Relaxed point defects in HfBCl (P-3m1)

Each is one defect in a periodic cell, named by the atoms that it adds and removes. Nearby atoms may have rearranged, and its site needn't be the most stable one. Unless it was free, the lattice is the bulk crystal's, which may come from another functional.

One Cl vacancy (B18Cl17Hf18), relaxed in r2SCAN+rVV10:
53
Lattice="-9.7199 0 0 4.86 -8.4177 0 14.5799 -8.4177 9.958" pbc="T T T"
B 0 -7.485 0.003
B -1.622 -6.547 -0.001
B 1.622 -6.547 -0.001
B -1.634 -4.684 0.028
B 1.634 -4.684 0.028
B -6.479 -3.744 -0.001
B -3.241 -3.744 -0.001
B 0 -3.741 0.016
B -6.478 -1.869 0.003
B -3.242 -1.869 0.003
B 0 -1.855 0.028
B -8.102 -0.933 -0.001
B -4.86 -0.935 0.004
B -1.618 -0.933 -0.001
Hf -1.626 -8.414 1.622
Hf 1.626 -8.414 1.622
Hf 4.86 -8.384 1.608
Hf -3.269 -5.629 1.608
Hf 0 -5.62 1.63
Hf 3.269 -5.629 1.608
Hf -4.86 -2.813 1.622
Hf -1.627 -2.802 1.63
Hf 1.627 -2.802 1.63
Cl 0 -9.353 3.424
Cl 3.264 -9.312 3.426
Cl 6.455 -9.312 3.426
Cl -1.668 -6.546 3.426
Cl 1.668 -6.546 3.426
Cl -3.263 -3.783 3.426
Cl 3.263 -3.783 3.426
Cl 0 -3.741 3.429
Cl 6.474 -13.091 6.538
Cl 9.72 -13.096 6.524
Cl 12.966 -13.091 6.538
Cl 4.86 -10.295 6.538
Cl 8.097 -10.29 6.537
Cl 11.343 -10.29 6.537
Cl 3.241 -7.482 6.524
Cl 6.478 -7.482 6.524
Cl 9.72 -7.479 6.537
Hf 8.095 -14.027 8.325
Hf 11.345 -14.027 8.325
Hf 9.72 -11.225 8.334
Hf 4.86 -8.423 8.325
Hf 8.099 -8.417 8.334
Hf 11.341 -8.417 8.334
Hf 14.58 -14.026 8.351
Hf 6.477 -11.225 8.351
Hf 12.963 -11.225 8.351
B 11.342 -15.902 9.948
B 17.817 -15.902 9.948
B 9.72 -14.965 9.931
B 9.72 -13.091 9.948
